Computed properties of MoMnCo6 (P-6m2)

MoMnCo6 was built from VCrCo6 (P-6m2; itself a constructed crystal) by replacing Cr by Mn, then replacing V by Mo.

The geometry is from r2SCAN (our DFT code, 500 eV cutoff) under symmetry constraints. Single-point runs followed with N12 (VASP). Values from the hybrid HSE06 (our DFT code) and the machine-learned potential MACE-MPA-0 follow a separate relaxation.

Computing times, on virtual CPUs of a shared AMD EPYC server
Method | k-points | One run
r2SCAN (our DFT code) | 9×9×10 | 2.3 min on 2 CPUs
r2SCAN (VASP) | 9×9×10 | not given
N12 (VASP) | 9×9×10 | not given
r2SCAN+rVV10 (our DFT code) | 9×9×10 | 2.6 min on 1 CPU
HSE06 (our DFT code) | 7×7×8 | 79 s on 16 CPUs
MACE-MPA-0 | n/a | under 1 s on 1 CPU
PBEsol+DMFT (w2dynamics) | 12×12×12 | not given
One run is the wall time to compute the 8-atom cell from scratch, at fixed geometry with those k-points, plus any analysis of its bands, orbitals and charges, which differs between methods. DMFT's k-points and times are for primitive cells, which can have fewer atoms, and one run covers its bands and all the iterations of its loop.

r2SCAN tends to overstate a metal's moments. The formation energy's elemental references include antiferromagnetic fcc Mn. HSE06 tends to make a metal's bands too wide and its moments too large, so a GGA is often nearer to measurement. N12 is a nonseparable gradient functional of the Minnesota family, fitted to molecules and solids. The density of states is a broadened average over interpolated bands, and can be 20% or more from the value at the Fermi level itself. The spins were started parallel, and another order may lie lower.

{"space_group": "P-6m2 (No. 187)", "abc_angstrom": [5.031, 5.031, 4.155], "angles": [90, 90, 120], "sites": [["Mo", "1e", 0.6667, 0.3333, 0], ["Mn", "1b", 0, 0, 0.5], ["Co", "3j", 0.167, 0.3341, 0], ["Co", "3k", 0.0108, 0.5054, 0.5]]}

Property | Method and value
Formation energy (eV/atom) | MACE-MPA-0 gives 0.015
Spin moment per atom (μB) | HSE06 gives 2.06, N12 gives 0.52
Volume per atom (Å³) | MACE-MPA-0 gives 11.42
Bulk modulus (GPa) | MACE-MPA-0 gives 180
Density of states at E_F (states/eV per atom) | HSE06 gives 0.34, N12 gives 1.42

Dynamical mean-field theory (PBEsol+DMFT in w2dynamics; U = 7.3 eV and J = 0.88 eV on Co d; U = 6 eV and J = 0.76 eV on Mn d; U = 3.2 eV and J = 0.53 eV on Mo d) describes the paramagnet at 600 K. Such results depend on U and J. The paramagnet is a metal whose quasiparticles are damped, so its mass enhancement is rough. It has a mass enhancement of 2.4 and unscreened d moments of up to 2.3 μB.

At 0 K, MACE-MPA-0 finds no imaginary vibration in a supercell of 64 atoms. In r2SCAN it is unstable against its elements.